Relaxed point defects in In4Sb3As (P-43m)

Each is one defect in a periodic cell, named by the atoms that it adds and removes. Nearby atoms may have rearranged, and its site needn't be the most stable one. Unless it was free, the lattice is the bulk crystal's, which may come from another functional.

W in place of one In atom (As6In23Sb18W, charge +3), relaxed in HSE06:
48
Lattice="6.413 -6.413 6.413 6.413 -6.413 -6.413 6.413 12.8261 0" pbc="T T T"
As 6.508 -6.324 -6.342
W 7.929 -4.905 -4.923
In 11.251 4.864 -4.835
Sb 9.454 -6.268 -3.365
Sb 6.594 -3.349 -3.371
Sb 9.602 0.017 -3.261
Sb 6.402 3.231 -3.169
Sb 12.824 3.193 -3.245
Sb 9.594 6.443 -3.242
In 1.598 -1.563 -1.562
In 11.273 1.547 -1.552
In 17.656 1.579 -1.555
In 11.281 7.899 -1.562
In 11.29 -4.808 -1.531
In 8.044 -1.508 -1.524
In 14.355 -1.547 -1.544
In 4.887 1.515 -1.545
In 14.284 4.847 -1.535
In 7.994 4.87 -1.541
Sb 9.604 -9.596 -0.012
As 12.828 -6.398 -0.009
Sb 3.228 -3.227 -0.025
Sb 9.6 -3.227 0.02
Sb 16.025 -3.187 -0.012
As 6.438 -0.005 -0.001
As 12.811 0.002 -0.007
Sb 9.627 3.195 -0.001
As 6.427 6.406 -0.008
As 12.818 6.419 0.021
Sb 3.083 3.075 0.149
In 11.261 -7.933 1.491
In 4.879 -1.567 1.487
In 11.295 -1.551 1.549
In 14.322 1.59 1.548
In 7.944 -4.864 1.568
In 14.348 -4.811 1.551
In 8.027 1.507 1.567
In 4.924 4.896 1.595
In 11.258 4.855 1.558
In 7.988 7.942 1.55
Sb 9.64 -6.413 3.21
Sb 6.388 -3.191 3.221
Sb 6.438 3.166 3.176
Sb 12.791 3.227 3.239
Sb 9.617 6.396 3.224
Sb 9.656 -0.042 3.252
In 7.922 -1.549 4.867
In 11.276 1.547 4.899

W in place of one In atom (As6In23Sb18W, charge -3), relaxed in HSE06:
48
Lattice="6.413 -6.413 6.413 6.413 -6.413 -6.413 6.413 12.8261 0" pbc="T T T"
W 7.804 -5.041 -5.031
In 7.973 1.496 -4.799
In 11.254 4.84 -4.806
Sb 9.421 -6.261 -3.419
Sb 6.6 -3.421 -3.394
Sb 12.76 -3.192 -3.163
Sb 9.639 -0.076 -3.175
Sb 6.4 3.195 -3.171
Sb 9.614 6.417 -3.167
Sb 12.843 3.216 -3.148
In 11.256 -11.217 -1.555
In 8.012 -7.861 -1.561
In 11.23 -5.021 -1.615
In 4.95 -4.815 -1.587
In 7.873 -1.627 -1.58
In 14.37 -1.564 -1.542
In 1.579 -1.488 -1.502
In 11.272 1.515 -1.544
In 7.941 4.88 -1.518
In 4.834 1.572 -1.449
Sb 9.639 -3.239 -0.05
Sb 9.602 -9.585 0.018
As 6.416 -6.391 0.043
As 12.818 -6.431 0.044
Sb 3.27 -3.181 -0.014
Sb 16.014 -3.229 0.035
As 6.451 0.01 0.032
As 12.828 -0.013 0.035
As 19.148 0.008 0.015
Sb 9.626 3.197 0.016
As 6.402 6.447 0.024
Sb 3.007 2.977 0.168
In 4.796 4.777 1.453
In 7.97 8.026 1.523
In 11.351 -8.039 1.627
In 7.993 -4.831 1.579
In 11.246 -1.586 1.559
In 4.843 -1.466 1.595
In 7.942 1.589 1.617
In 14.382 1.556 1.569
In 11.283 4.872 1.57
Sb 9.668 -6.411 3.215
Sb 6.423 -3.154 3.224
Sb 9.612 -0.015 3.236
Sb 12.853 3.237 3.239
Sb 9.598 6.442 3.206
In 11.289 1.563 4.864
In 8.006 -1.595 4.978

W in place of one In atom (As6In23Sb18W, charge -2, atomic moments summing to 0.7 μB), relaxed in HSE06:
48
Lattice="6.413 -6.413 6.413 6.413 -6.413 -6.413 6.413 12.8261 0" pbc="T T T"
As 6.416 -6.33 -6.348
W 7.893 -4.967 -4.967
In 11.273 4.878 -4.846
Sb 9.503 -6.265 -3.362
Sb 6.574 -3.376 -3.382
Sb 12.806 -3.196 -3.194
Sb 9.631 -0.037 -3.197
Sb 6.4 3.196 -3.196
Sb 12.835 3.223 -3.187
Sb 9.615 6.423 -3.185
In 11.274 -11.242 -1.552
In 8 -7.881 -1.59
In 11.249 -4.925 -1.59
In 4.926 -4.807 -1.597
In 7.902 -1.609 -1.597
In 14.385 -1.553 -1.551
In 11.279 1.538 -1.555
In 1.561 -1.487 -1.51
In 4.829 1.574 -1.492
In 7.948 4.871 -1.543
Sb 9.605 -9.584 -0.014
As 6.411 -6.397 0.003
As 12.821 -6.425 -0.004
Sb 3.246 -3.187 -0.021
Sb 9.626 -3.218 -0.03
Sb 16.031 -3.213 0.02
As 6.433 -0.001 -0.005
As 12.835 0 0.012
Sb 9.622 3.201 0.006
As 6.401 6.426 0.009
Sb 3.065 3.044 0.148
In 11.264 -1.564 1.548
In 4.819 4.812 1.493
In 7.969 8.002 1.528
In 11.333 -8.017 1.585
In 7.98 -4.857 1.555
In 14.377 -4.894 1.571
In 4.847 -1.493 1.575
In 7.951 1.554 1.574
In 14.389 1.568 1.554
In 11.286 4.87 1.554
Sb 9.654 -6.418 3.198
Sb 6.42 -3.181 3.201
Sb 9.615 -0.013 3.223
Sb 12.848 3.235 3.227
Sb 9.616 6.436 3.198
In 7.997 -1.599 4.929
In 11.283 1.562 4.856

W in place of one In atom (As6In23Sb18W, charge +2, atomic moments summing to 1 μB), relaxed in HSE06:
48
Lattice="6.413 -6.413 6.413 6.413 -6.413 -6.413 6.413 12.8261 0" pbc="T T T"
As 6.496 -6.329 -6.351
W 7.902 -4.906 -4.912
In 11.251 4.863 -4.826
Sb 9.46 -6.267 -3.313
Sb 6.573 -3.325 -3.314
Sb 9.606 0.017 -3.246
Sb 6.39 3.218 -3.173
Sb 12.825 3.2 -3.228
Sb 9.59 6.444 -3.225
In 11.25 -11.227 -1.553
In 11.276 -4.818 -1.555
In 1.586 -1.55 -1.559
In 8.021 -1.542 -1.556
In 14.366 -1.539 -1.55
In 11.273 1.551 -1.56
In 14.313 4.892 -1.567
In 11.284 7.929 -1.569
In 4.865 1.534 -1.518
In 7.976 4.868 -1.547
Sb 9.592 -9.581 -0.018
As 12.814 -6.4 -0.011
Sb 3.224 -3.207 -0.019
Sb 9.613 -3.215 0.014
Sb 16.024 -3.187 -0.003
As 6.433 -0.013 -0.013
As 12.818 0.008 -0.008
Sb 9.617 3.198 -0.005
As 6.414 6.409 -0.007
As 12.807 6.42 0.013
Sb 3.063 3.087 0.136
In 11.266 -7.949 1.513
In 4.862 -1.535 1.516
In 14.339 1.591 1.544
In 7.979 7.96 1.546
In 7.942 -4.857 1.554
In 14.344 -4.827 1.551
In 11.295 -1.539 1.554
In 8.001 1.514 1.553
In 4.902 4.884 1.588
In 11.251 4.856 1.558
Sb 9.637 -6.404 3.211
Sb 6.396 -3.175 3.219
Sb 9.631 -0.031 3.241
Sb 6.441 3.184 3.186
Sb 12.802 3.229 3.231
Sb 9.623 6.42 3.221
In 7.943 -1.554 4.892
In 11.269 1.553 4.884

Mo in place of one In atom (As6In23MoSb18, charge +3), relaxed in r2SCAN+rVV10:
48
Lattice="6.413 -6.413 6.413 6.413 -6.413 -6.413 6.413 12.8261 0" pbc="T T T"
As 6.488 -6.347 -6.368
Mo 7.916 -4.918 -4.931
In 11.262 4.876 -4.861
Sb 6.602 -3.334 -3.357
Sb 9.461 -6.264 -3.349
Sb 9.596 0.014 -3.262
Sb 6.404 3.231 -3.166
Sb 12.822 3.203 -3.245
Sb 9.603 6.444 -3.247
In 1.585 -1.554 -1.555
In 11.279 1.541 -1.553
In 17.666 1.557 -1.552
In 11.293 7.918 -1.565
In 11.299 -4.831 -1.522
In 8.021 -1.506 -1.514
In 14.346 -1.549 -1.547
In 4.88 1.528 -1.526
In 7.994 4.883 -1.54
In 14.297 4.857 -1.528
Sb 9.613 -9.601 -0.015
As 6.405 -6.402 0.016
As 12.833 -6.408 -0.006
Sb 3.229 -3.221 -0.027
Sb 9.597 -3.234 0.018
Sb 16.02 -3.189 -0.012
As 6.433 0.001 0.004
As 12.81 -0.001 -0.009
Sb 9.628 3.196 -0.002
As 6.43 6.41 -0.006
Sb 3.096 3.086 0.156
In 11.273 -7.938 1.505
In 14.339 -4.818 1.546
In 4.873 -1.551 1.499
In 11.298 -1.551 1.542
In 14.321 1.582 1.539
In 7.98 7.948 1.543
In 7.937 -4.871 1.572
In 8.025 1.501 1.566
In 4.921 4.899 1.578
In 11.266 4.866 1.552
Sb 9.646 -6.413 3.214
Sb 6.383 -3.187 3.223
Sb 6.43 3.161 3.17
Sb 12.792 3.222 3.233
Sb 9.605 6.398 3.217
Sb 9.658 -0.045 3.252
In 7.932 -1.561 4.883
In 11.281 1.542 4.904

Mo in place of one In atom (As6In23MoSb18, charge +1, atomic moments summing to 1.8 μB), relaxed in r2SCAN+rVV10:
48
Lattice="6.413 -6.413 6.413 6.413 -6.413 -6.413 6.413 12.8261 0" pbc="T T T"
As 6.446 -6.379 -6.384
Mo 7.898 -4.943 -4.946
In 11.257 4.863 -4.842
Sb 9.535 -6.294 -3.3
Sb 6.546 -3.298 -3.313
Sb 9.617 0.02 -3.227
Sb 6.39 3.209 -3.171
Sb 12.831 3.202 -3.225
Sb 9.604 6.434 -3.213
In 11.262 -11.247 -1.559
In 7.932 -7.92 -1.579
In 4.909 -4.877 -1.583
In 11.272 -4.836 -1.554
In 1.583 -1.55 -1.555
In 8 -1.545 -1.555
In 14.374 -1.539 -1.543
In 4.844 1.537 -1.514
In 11.284 1.552 -1.546
In 7.974 4.863 -1.542
Sb 9.611 -9.578 -0.029
As 12.814 -6.408 -0.018
Sb 3.239 -3.218 -0.027
Sb 9.621 -3.205 0.014
Sb 16.022 -3.203 0.005
As 6.413 -0.025 -0.017
As 12.827 0.006 0.002
Sb 9.615 3.19 0.011
As 6.409 6.403 -0.005
As 12.816 6.412 0.006
Sb 3.122 3.122 0.128
In 11.302 -7.971 1.534
In 7.954 -4.869 1.546
In 4.847 -1.535 1.543
In 14.366 1.583 1.536
In 7.972 7.957 1.531
In 14.339 -4.852 1.553
In 11.294 -1.539 1.557
In 7.973 1.497 1.553
In 4.886 4.874 1.575
In 11.267 4.861 1.554
Sb 9.642 -6.418 3.198
Sb 6.405 -3.189 3.206
Sb 9.628 -0.032 3.245
Sb 6.442 3.194 3.196
Sb 12.812 3.217 3.225
Sb 9.621 6.417 3.21
In 7.949 -1.573 4.9
In 11.274 1.549 4.883

Mo in place of one In atom (As6In23MoSb18, charge -1, atomic moments summing to 1.6 μB), relaxed in r2SCAN+rVV10:
48
Lattice="6.413 -6.413 6.413 6.413 -6.413 -6.413 6.413 12.8261 0" pbc="T T T"
Mo 7.877 -5.038 -5.016
In 11.211 4.825 -4.825
Sb 6.59 -3.372 -3.379
Sb 9.563 -6.232 -3.306
Sb 12.837 -3.202 -3.197
Sb 9.639 -0.019 -3.196
Sb 6.397 3.2 -3.198
Sb 12.853 3.225 -3.203
Sb 9.607 6.441 -3.188
In 7.981 -7.854 -1.594
In 4.93 -4.813 -1.601
In 7.926 -1.604 -1.597
In 11.293 1.549 -1.554
In 17.649 1.578 -1.585
In 11.298 -4.885 -1.535
In 1.528 -1.477 -1.504
In 14.384 -1.533 -1.548
In 4.832 1.58 -1.489
In 7.953 4.869 -1.549
Sb 9.597 -9.569 -0.034
As 6.403 -6.387 0.006
As 12.829 -6.446 0.012
Sb 3.248 -3.169 -0.034
Sb 9.629 -3.208 -0.01
Sb 16.001 -3.237 -0.001
As 6.438 -0.003 -0.023
As 12.834 0.008 0.008
As 19.118 0.026 0.047
Sb 9.621 3.196 0.001
As 6.41 6.428 -0.009
Sb 3.126 3.074 0.209
In 11.28 -1.548 1.548
In 14.378 1.579 1.539
In 4.874 4.86 1.528
In 11.284 4.867 1.541
In 7.974 7.999 1.501
In 11.319 -8.019 1.579
In 7.976 -4.861 1.558
In 14.362 -4.902 1.574
In 4.859 -1.483 1.561
In 7.965 1.525 1.566
Sb 9.652 -6.424 3.213
Sb 6.417 -3.176 3.212
Sb 9.615 -0.038 3.238
Sb 12.839 3.234 3.221
Sb 9.599 6.426 3.168
In 11.279 1.554 4.851
In 8.008 -1.622 4.958

Mo in place of one In atom (As6In23MoSb18, charge -3), loosely relaxed in r2SCAN+rVV10:
48
Lattice="6.413 -6.413 6.413 6.413 -6.413 -6.413 6.413 12.8261 0" pbc="T T T"
Mo 7.849 -5.051 -4.988
In 7.973 1.492 -4.802
In 11.25 4.857 -4.833
Sb 9.489 -6.269 -3.359
Sb 6.594 -3.414 -3.375
Sb 12.77 -3.189 -3.174
Sb 9.653 -0.07 -3.178
Sb 6.395 3.194 -3.179
Sb 12.843 3.232 -3.163
Sb 9.613 6.41 -3.159
In 11.238 -11.231 -1.572
In 8.007 -7.862 -1.554
In 11.274 -4.996 -1.58
In 4.94 -4.814 -1.574
In 7.883 -1.614 -1.584
In 14.371 -1.557 -1.546
In 1.53 -1.459 -1.477
In 11.291 1.519 -1.544
In 4.832 1.565 -1.465
In 7.928 4.878 -1.516
Sb 9.598 -9.595 0.014
As 6.407 -6.397 0.043
Sb 3.256 -3.164 -0.021
Sb 9.636 -3.238 -0.049
Sb 16.01 -3.232 0.026
As 6.452 0.008 0.013
As 12.833 -0.014 0.034
As 19.137 0.066 0.045
Sb 9.621 3.185 0.004
As 6.392 6.445 0.021
As 12.821 -6.443 0.054
Sb 3.02 2.983 0.165
In 4.803 4.783 1.443
In 7.96 8.026 1.512
In 11.342 -8.046 1.629
In 7.986 -4.849 1.572
In 11.247 -1.575 1.553
In 4.858 -1.47 1.581
In 14.38 1.546 1.574
In 7.939 1.572 1.604
In 11.28 4.858 1.561
Sb 9.653 -6.426 3.219
Sb 6.422 -3.164 3.221
Sb 9.604 -0.021 3.236
Sb 12.852 3.237 3.241
Sb 9.586 6.434 3.182
In 11.285 1.559 4.856
In 7.997 -1.602 4.978

Mo in place of one In atom (As6In23MoSb18, charge -2, atomic moments summing to 2.5 μB), relaxed in r2SCAN+rVV10:
48
Lattice="6.413 -6.413 6.413 6.413 -6.413 -6.413 6.413 12.8261 0" pbc="T T T"
Mo 7.86 -5.015 -4.995
In 11.227 4.817 -4.844
Sb 6.56 -3.272 -3.362
Sb 9.591 -6.291 -3.335
Sb 12.819 -3.195 -3.189
Sb 9.635 -0.019 -3.19
Sb 6.389 3.188 -3.194
Sb 12.851 3.221 -3.191
Sb 9.621 6.441 -3.21
In 8.005 -7.876 -1.604
In 11.276 -4.904 -1.565
In 4.934 -4.789 -1.624
In 7.901 -1.559 -1.569
In 14.392 -1.538 -1.564
In 7.956 4.874 -1.566
In 11.291 1.546 -1.547
In 17.672 1.533 -1.526
In 4.819 1.575 -1.459
In 7.932 11.299 -1.506
Sb 9.629 -9.564 -0.017
As 6.423 -6.377 -0.034
As 12.804 -6.432 0.019
Sb 3.264 -3.174 -0.02
Sb 9.616 -3.211 -0.034
Sb 16.003 -3.247 -0.011
As 6.423 0.009 0.023
As 12.838 -0.008 -0.003
As 19.161 -0.04 0.03
Sb 9.622 3.205 0.002
As 6.418 6.438 -0.026
Sb 3.132 3.112 0.204
In 11.274 -1.563 1.535
In 14.387 1.571 1.51
In 4.882 4.876 1.519
In 11.3 4.891 1.52
In 7.971 8.004 1.498
In 11.289 -7.962 1.627
In 7.969 -4.857 1.555
In 14.36 -4.904 1.568
In 4.891 -1.525 1.602
In 7.962 1.547 1.579
Sb 9.606 -6.398 3.245
Sb 6.428 -3.222 3.244
Sb 9.604 -0.053 3.23
Sb 12.84 3.22 3.183
Sb 9.61 6.439 3.168
In 11.282 1.549 4.822
In 7.976 -1.616 4.968

Mo in place of one In atom (As6In23MoSb18, atomic moments summing to 2.5 μB), relaxed in r2SCAN+rVV10:
48
Lattice="6.413 -6.413 6.413 6.413 -6.413 -6.413 6.413 12.8261 0" pbc="T T T"
Mo 7.872 -5.015 -5.042
In 11.213 4.825 -4.848
Sb 9.555 -6.23 -3.302
Sb 6.6 -3.33 -3.334
Sb 9.642 0.007 -3.206
Sb 6.39 3.204 -3.161
Sb 12.845 3.224 -3.221
Sb 9.608 6.44 -3.212
In 7.965 -7.873 -1.604
In 4.927 -4.845 -1.607
In 7.983 -1.571 -1.572
In 17.636 1.574 -1.584
In 11.294 -4.867 -1.542
In 1.546 -1.53 -1.536
In 14.376 -1.538 -1.542
In 4.834 1.548 -1.484
In 11.298 1.56 -1.548
In 7.973 4.874 -1.542
Sb 9.6 -9.566 -0.032
As 6.411 -6.395 -0.001
As 12.813 -6.431 0.014
Sb 3.257 -3.187 -0.035
Sb 9.634 -3.209 0.007
Sb 15.989 -3.239 0.003
As 6.436 -0.02 -0.012
As 12.825 0.003 0.01
As 19.135 -0.019 -0.014
Sb 9.626 3.197 0.007
As 6.421 6.43 -0.01
Sb 3.157 3.136 0.181
In 14.366 1.583 1.532
In 11.28 4.875 1.543
In 7.979 7.991 1.51
In 11.316 -8.014 1.574
In 7.968 -4.863 1.558
In 14.341 -4.884 1.582
In 4.85 -1.497 1.566
In 11.284 -1.549 1.565
In 7.975 1.517 1.566
In 4.903 4.884 1.553
Sb 9.645 -6.426 3.215
Sb 6.405 -3.184 3.217
Sb 6.433 3.205 3.21
Sb 12.815 3.22 3.216
Sb 9.594 6.417 3.178
Sb 9.615 -0.043 3.251
In 7.968 -1.603 4.943
In 11.27 1.549 4.87

Mo in place of one In atom (As6In23MoSb18, charge +2, atomic moments summing to 1.1 μB), relaxed in r2SCAN+rVV10:
48
Lattice="6.413 -6.413 6.413 6.413 -6.413 -6.413 6.413 12.8261 0" pbc="T T T"
As 6.46 -6.361 -6.377
Mo 7.886 -4.917 -4.936
In 11.258 4.867 -4.852
Sb 9.469 -6.28 -3.31
Sb 6.568 -3.292 -3.313
Sb 9.609 0.013 -3.246
Sb 6.395 3.226 -3.169
Sb 12.822 3.205 -3.232
Sb 9.6 6.448 -3.232
In 11.25 -11.248 -1.553
In 4.879 -4.881 -1.564
In 1.571 -1.544 -1.558
In 14.315 4.903 -1.557
In 11.291 -4.834 -1.542
In 8.007 -1.535 -1.539
In 14.361 -1.55 -1.548
In 4.864 1.542 -1.508
In 11.284 1.549 -1.548
In 7.98 4.885 -1.541
Sb 9.598 -9.58 -0.024
As 12.815 -6.414 -0.006
Sb 3.227 -3.194 -0.019
Sb 9.612 -3.221 0.018
Sb 16.018 -3.2 0.001
As 6.428 -0.008 -0.009
As 12.825 0.002 -0.009
Sb 9.615 3.198 -0.003
As 6.419 6.421 -0.01
As 12.804 6.426 0.016
Sb 3.09 3.123 0.141
In 11.266 -7.955 1.527
In 4.867 -1.519 1.532
In 11.303 -1.534 1.549
In 14.341 1.587 1.531
In 7.979 7.965 1.54
In 7.937 -4.864 1.56
In 14.331 -4.841 1.552
In 7.999 1.505 1.552
In 4.914 4.893 1.572
In 11.26 4.863 1.556
Sb 9.637 -6.402 3.217
Sb 6.389 -3.181 3.217
Sb 9.628 -0.04 3.245
Sb 6.441 3.181 3.182
Sb 12.805 3.222 3.226
Sb 9.612 6.413 3.213
In 7.939 -1.564 4.897
In 11.27 1.549 4.88

Mo in place of one In atom (As6In23MoSb18, atomic moments summing to 2.6 μB), relaxed in HSE06:
48
Lattice="6.413 -6.413 6.413 6.413 -6.413 -6.413 6.413 12.8261 0" pbc="T T T"
Mo 7.875 -5.011 -5.037
In 11.209 4.821 -4.845
Sb 9.57 -6.227 -3.295
Sb 6.593 -3.318 -3.329
Sb 9.639 0.008 -3.206
Sb 6.392 3.198 -3.166
Sb 12.843 3.225 -3.219
Sb 9.609 6.437 -3.208
In 7.974 -7.875 -1.612
In 4.923 -4.838 -1.609
In 7.992 -1.578 -1.575
In 11.293 1.564 -1.551
In 17.633 1.578 -1.588
In 11.292 -4.857 -1.543
In 14.379 -1.545 -1.547
In 4.83 1.553 -1.486
In 7.972 4.868 -1.546
Sb 9.597 -9.571 -0.03
As 6.413 -6.395 -0.006
As 12.814 -6.431 0.012
Sb 3.25 -3.186 -0.032
Sb 9.637 -3.208 0.013
Sb 15.993 -3.237 0.003
As 6.435 -0.022 -0.014
As 12.825 0.002 0.007
As 19.126 -0.027 -0.021
Sb 9.626 3.202 0.006
As 6.419 6.428 -0.006
Sb 3.169 3.143 0.188
In 14.37 1.58 1.536
In 11.279 4.873 1.546
In 7.98 7.994 1.515
In 11.31 -8.014 1.574
In 7.971 -4.859 1.56
In 14.348 -4.879 1.578
In 11.283 -1.552 1.571
In 4.847 -1.502 1.568
In 7.979 1.524 1.562
In 4.9 4.881 1.564
Sb 9.641 -6.424 3.216
Sb 6.408 -3.186 3.215
Sb 9.609 -0.041 3.247
Sb 6.435 3.203 3.207
Sb 12.813 3.213 3.214
Sb 9.594 6.418 3.179
In 7.956 -7.951 4.87
In 7.974 -1.609 4.943
In 11.264 1.547 4.866

Mo in place of one In atom (As6In23MoSb18, charge +3), relaxed in HSE06:
48
Lattice="6.413 -6.413 6.413 6.413 -6.413 -6.413 6.413 12.8261 0" pbc="T T T"
As 6.494 -6.337 -6.357
Mo 7.922 -4.911 -4.927
In 11.255 4.868 -4.848
Sb 9.451 -6.254 -3.367
Sb 6.611 -3.35 -3.373
Sb 9.602 0.013 -3.263
Sb 6.399 3.229 -3.166
Sb 12.822 3.199 -3.246
Sb 9.6 6.441 -3.243
In 1.591 -1.558 -1.559
In 11.276 1.545 -1.552
In 17.662 1.573 -1.555
In 11.287 7.909 -1.563
In 11.294 -4.816 -1.528
In 8.037 -1.509 -1.522
In 14.357 -1.549 -1.546
In 4.88 1.521 -1.532
In 7.993 4.873 -1.542
In 14.288 4.852 -1.533
Sb 9.608 -9.599 -0.015
As 6.406 -6.405 0.02
As 12.828 -6.404 -0.006
Sb 3.229 -3.22 -0.026
Sb 9.598 -3.231 0.017
Sb 16.023 -3.191 -0.009
As 6.438 -0.002 0
As 12.812 -0.001 -0.008
Sb 9.627 3.196 -0.003
As 6.428 6.411 -0.008
Sb 3.083 3.075 0.164
In 11.264 -7.939 1.497
In 4.877 -1.559 1.492
In 11.293 -1.553 1.548
In 14.325 1.585 1.545
In 7.986 7.95 1.547
In 7.944 -4.865 1.573
In 14.344 -4.813 1.553
In 8.025 1.51 1.569
In 4.923 4.896 1.585
In 11.259 4.856 1.558
Sb 9.644 -6.415 3.213
Sb 6.385 -3.187 3.222
Sb 6.431 3.166 3.174
Sb 12.796 3.224 3.235
Sb 9.613 6.401 3.22
Sb 9.652 -0.044 3.252
In 7.926 -1.559 4.878
In 11.276 1.548 4.897

Mo in place of one In atom (As6In23MoSb18, charge -1, atomic moments summing to 1.6 μB), relaxed in HSE06:
48
Lattice="6.413 -6.413 6.413 6.413 -6.413 -6.413 6.413 12.8261 0" pbc="T T T"
Mo 7.881 -5.036 -5.007
In 11.215 4.832 -4.831
Sb 6.585 -3.364 -3.373
Sb 9.574 -6.231 -3.3
Sb 9.637 -0.014 -3.199
Sb 6.4 3.195 -3.193
Sb 12.849 3.231 -3.205
Sb 9.61 6.44 -3.188
In 7.995 -7.857 -1.602
In 4.925 -4.802 -1.604
In 7.934 -1.61 -1.604
In 14.385 -1.542 -1.554
In 11.29 1.556 -1.56
In 17.645 1.583 -1.587
In 7.958 4.867 -1.551
In 11.294 -4.882 -1.54
In 1.527 -1.489 -1.515
In 4.824 1.587 -1.485
Sb 9.597 -9.574 -0.028
As 6.407 -6.387 -0.003
As 12.829 -6.445 0.013
Sb 3.241 -3.168 -0.027
Sb 9.629 -3.208 -0.007
Sb 16.007 -3.233 0.001
As 6.433 -0.011 -0.025
As 12.833 0.007 0.005
As 19.119 0.02 0.025
Sb 9.624 3.201 0.002
As 6.408 6.424 -0.004
Sb 3.129 3.08 0.213
In 14.382 1.579 1.543
In 4.866 4.85 1.535
In 11.283 4.871 1.543
In 7.974 8.002 1.51
In 11.316 -8.024 1.584
In 7.978 -4.859 1.563
In 14.366 -4.895 1.57
In 11.278 -1.553 1.555
In 4.852 -1.488 1.574
In 7.968 1.528 1.561
Sb 9.65 -6.421 3.215
Sb 6.42 -3.179 3.213
Sb 9.609 -0.036 3.234
Sb 6.424 3.207 3.213
Sb 12.835 3.229 3.218
Sb 9.598 6.428 3.172
In 11.273 1.552 4.85
In 8.016 -1.629 4.958

Mo in place of one In atom (As6In23MoSb18, charge -3), relaxed in HSE06:
48
Lattice="6.413 -6.413 6.413 6.413 -6.413 -6.413 6.413 12.8261 0" pbc="T T T"
Mo 7.844 -5.04 -4.999
In 7.975 1.494 -4.804
In 11.25 4.853 -4.83
Sb 9.473 -6.259 -3.365
Sb 6.595 -3.415 -3.375
Sb 12.77 -3.197 -3.174
Sb 9.647 -0.07 -3.175
Sb 6.4 3.191 -3.177
Sb 12.842 3.23 -3.162
Sb 9.615 6.416 -3.167
In 11.246 -11.233 -1.563
In 8.016 -7.868 -1.561
In 11.258 -4.995 -1.584
In 4.937 -4.803 -1.582
In 7.881 -1.621 -1.585
In 14.369 -1.563 -1.549
In 1.539 -1.474 -1.49
In 11.282 1.525 -1.549
In 4.825 1.573 -1.462
In 7.939 4.876 -1.524
Sb 9.603 -9.596 0.018
As 6.41 -6.394 0.033
Sb 3.255 -3.164 -0.014
Sb 9.634 -3.235 -0.042
Sb 16.01 -3.23 0.025
As 6.441 0.005 0.02
As 12.83 -0.012 0.031
As 19.143 0.042 0.033
Sb 9.623 3.192 0.009
As 6.4 6.445 0.017
As 12.819 -6.445 0.053
Sb 3.026 2.993 0.168
In 4.803 4.782 1.454
In 7.966 8.028 1.518
In 11.344 -8.051 1.638
In 7.989 -4.845 1.576
In 11.249 -1.583 1.558
In 4.845 -1.47 1.601
In 7.941 1.574 1.602
In 14.382 1.553 1.573
In 11.281 4.865 1.563
Sb 9.654 -6.423 3.22
Sb 6.423 -3.167 3.224
Sb 9.605 -0.022 3.23
Sb 12.846 3.234 3.237
Sb 9.59 6.436 3.192
In 11.281 1.559 4.854
In 8.004 -1.605 4.975

Mo in place of one In atom (As6In23MoSb18, charge -2, atomic moments summing to 2.6 μB), relaxed in HSE06:
48
Lattice="6.413 -6.413 6.413 6.413 -6.413 -6.413 6.413 12.8261 0" pbc="T T T"
Mo 7.861 -5.004 -5.017
In 11.225 4.811 -4.846
Sb 6.548 -3.261 -3.353
Sb 9.594 -6.293 -3.336
Sb 12.823 -3.199 -3.19
Sb 9.634 -0.009 -3.19
Sb 6.39 3.192 -3.185
Sb 12.849 3.22 -3.193
Sb 9.621 6.433 -3.213
In 8.013 -7.882 -1.611
In 11.271 -4.899 -1.572
In 4.929 -4.793 -1.628
In 7.918 -1.563 -1.573
In 14.388 -1.544 -1.564
In 7.961 4.873 -1.563
In 17.67 1.541 -1.533
In 4.82 1.574 -1.46
In 11.29 1.551 -1.55
In 7.937 11.288 -1.517
Sb 9.625 -9.572 -0.013
As 6.426 -6.381 -0.034
As 12.801 -6.426 0.021
Sb 3.261 -3.177 -0.019
Sb 9.621 -3.21 -0.026
Sb 16.001 -3.244 -0.01
As 19.15 -0.058 0.007
As 6.425 -0.001 0.022
As 12.837 -0.005 0.001
Sb 9.623 3.204 0.001
As 6.419 6.438 -0.019
Sb 3.147 3.134 0.191
In 11.273 -1.566 1.544
In 14.387 1.572 1.521
In 4.882 4.876 1.534
In 11.293 4.888 1.522
In 7.977 8.005 1.507
In 11.282 -7.966 1.625
In 7.973 -4.853 1.558
In 14.36 -4.894 1.572
In 4.886 -1.533 1.607
In 7.965 1.549 1.578
Sb 9.606 -6.396 3.245
Sb 6.433 -3.22 3.246
Sb 9.607 -0.047 3.228
Sb 12.829 3.218 3.185
Sb 9.61 6.432 3.177
In 11.277 1.55 4.826
In 7.978 -1.608 4.963

Mo in place of one In atom (As6In23MoSb18, charge +2, atomic moments summing to 1.2 μB), loosely relaxed in HSE06:
48
Lattice="6.413 -6.413 6.413 6.413 -6.413 -6.413 6.413 12.8261 0" pbc="T T T"
As 6.458 -6.363 -6.382
Mo 7.887 -4.911 -4.935
In 11.259 4.868 -4.848
Sb 9.475 -6.288 -3.327
Sb 6.56 -3.285 -3.321
Sb 9.612 0.011 -3.246
Sb 6.393 3.222 -3.171
Sb 12.823 3.208 -3.229
Sb 9.605 6.445 -3.227
In 11.249 -11.239 -1.557
In 4.881 -4.878 -1.562
In 1.579 -1.546 -1.564
In 14.322 4.906 -1.557
In 11.289 -4.825 -1.541
In 14.368 -1.553 -1.546
In 8.009 -1.543 -1.543
In 4.854 1.541 -1.512
In 11.284 1.554 -1.54
In 7.977 4.88 -1.539
Sb 9.595 -9.583 -0.023
As 12.813 -6.414 -0.009
Sb 3.223 -3.196 -0.019
Sb 9.61 -3.22 0.018
Sb 16.024 -3.197 0.006
As 6.43 -0.006 -0.013
As 12.823 -0.004 -0.003
Sb 9.617 3.203 0
As 6.413 6.42 -0.006
As 12.808 6.426 0.019
Sb 3.093 3.126 0.14
In 11.265 -7.966 1.526
In 4.868 -1.52 1.528
In 14.346 1.584 1.537
In 7.978 7.967 1.544
In 7.944 -4.861 1.566
In 14.336 -4.838 1.554
In 11.291 -1.543 1.558
In 7.998 1.517 1.554
In 4.902 4.883 1.571
In 11.262 4.861 1.563
Sb 9.639 -6.405 3.208
Sb 6.39 -3.18 3.21
Sb 9.622 -0.034 3.244
Sb 6.435 3.185 3.183
Sb 12.809 3.22 3.229
Sb 9.613 6.414 3.213
In 7.94 -1.57 4.893
In 11.265 1.552 4.875
